Relaxed crystal structures

Mg2CdS3 (Fdd2), relaxed in HSE06:
{"group": "Fdd2", "cell": {"a": 8.106, "b": 24.316, "c": 11.467}, "sites": [["Mg", "8a", 0, 0, 0], ["Mg", "8a", 0, 0, 0.4995], ["Mg", "16b", 0.0006, 0.1659, 0.4991], ["Cd", "16b", 0.0004, 0.3318, 0.4994], ["S", "16b", 0.0003, 0.2465, 0.3705], ["S", "16b", 0.0074, 0.0815, 0.8753], ["S", "16b", 0.0071, 0.4171, 0.8774]]}

MgS (P63/mmc), relaxed in HSE06:
{"group": "P6_3/mmc", "cell": {"a": 3.64, "c": 6.137}, "sites": [["Mg", "2a", 0, 0, 0], ["S", "2c", "1/3", "2/3", 0.25]]}

MgS (P63/mmc), relaxed in HSEsol:
{"group": "P6_3/mmc", "cell": {"a": 3.619, "c": 6.104}, "sites": [["Mg", "2a", 0, 0, 0], ["S", "2c", "1/3", "2/3", 0.25]]}

MgS (P63/mmc), relaxed in HSE06:
{"group": "P6_3/mmc", "cell": {"a": 4.295, "c": 5.288}, "sites": [["Mg", "2c", "1/3", "2/3", 0.25], ["S", "2d", "1/3", "2/3", 0.75]]}

MgS (P63/mmc), relaxed in HSE06:
{"group": "P6_3/mmc", "cell": {"a": 3.658, "c": 12.127}, "sites": [["Mg", "4f", "1/3", "2/3", 0.1233], ["S", "2a", 0, 0, 0], ["S", "2d", "1/3", "2/3", 0.75]]}

Mg5S6 (R-3m), relaxed in HSE06:
{"group": "R-3m", "cell": {"a": 3.741, "c": 49.557}, "sites": [["Mg", "3a", 0, 0, 0], ["Mg", "6c", 0, 0, 0.3932], ["Mg", "6c", 0, 0, 0.213], ["S", "6c", 0, 0, 0.3034], ["S", "6c", 0, 0, 0.0898], ["S", "6c", 0, 0, 0.4792]]}
